Relaxed crystal structures

Mn2Pt (P4/mmm), relaxed in r2SCAN:
{"group": "P4/mmm", "cell": {"a": 3.891, "c": 11.62}, "sites": [["Pt", "1a", 0, 0, 0], ["Pt", "1c", 0.5, 0.5, 0], ["Mn", "4i", 0, 0.5, 0.1616], ["Pt", "2g", 0, 0, 0.3302], ["Mn", "2h", 0.5, 0.5, 0.3332], ["Mn", "2e", 0, 0.5, 0.5]]}

CaMn3Pt2 (P6/mmm), relaxed in r2SCAN:
{"group": "P6/mmm", "cell": {"a": 5.588, "c": 4.142}, "sites": [["Ca", "1a", 0, 0, 0], ["Pt", "2c", "1/3", "2/3", 0], ["Mn", "3g", 0.5, 0, 0.5]]}

MnPt2B (R3m), relaxed in r2SCAN:
{"group": "R3m", "cell": {"a": 2.96, "c": 21.257}, "sites": [["Mn", "3a", 0, 0, 0], ["Pt", "3a", 0, 0, 0.4345], ["Pt", "3a", 0, 0, 0.5649], ["B", "3a", 0, 0, 0.1658]]}

Mn2Pt (Cmmm), relaxed in r2SCAN:
{"group": "Cmmm", "cell": {"a": 3.917, "b": 12.124, "c": 3.701}, "sites": [["Mn", "2a", 0, 0, 0], ["Mn", "2c", 0.5, 0, 0.5], ["Mn", "4i", 0, 0.3272, 0], ["Pt", "4j", 0, 0.1607, 0.5]]}

Mn2Pt (Cmcm), relaxed in r2SCAN:
{"group": "Cmcm", "cell": {"a": 3.617, "b": 12.236, "c": 3.982}, "sites": [["Mn", "4c", 0, 0.7572, 0.25], ["Mn", "4c", 0, 0.4242, 0.25], ["Pt", "4c", 0, 0.0914, 0.25]]}

Mn2Pt (I41/amd), relaxed in r2SCAN:
{"group": "I4_1/amd", "origin": 2, "cell": {"a": 3.819, "c": 24.074}, "sites": [["Pt", "8e", 0, 0.25, 0.2946], ["Mn", "8e", 0, 0.25, 0.1258], ["Mn", "8e", 0, 0.25, 0.7889]]}

Mn3FePt2 (Cmmm), relaxed in r2SCAN:
{"group": "Cmmm", "cell": {"a": 3.794, "b": 11.914, "c": 3.741}, "sites": [["Mn", "2a", 0, 0, 0], ["Fe", "2c", 0.5, 0, 0.5], ["Mn", "4i", 0, 0.3314, 0], ["Pt", "4j", 0, 0.1591, 0.5]]}
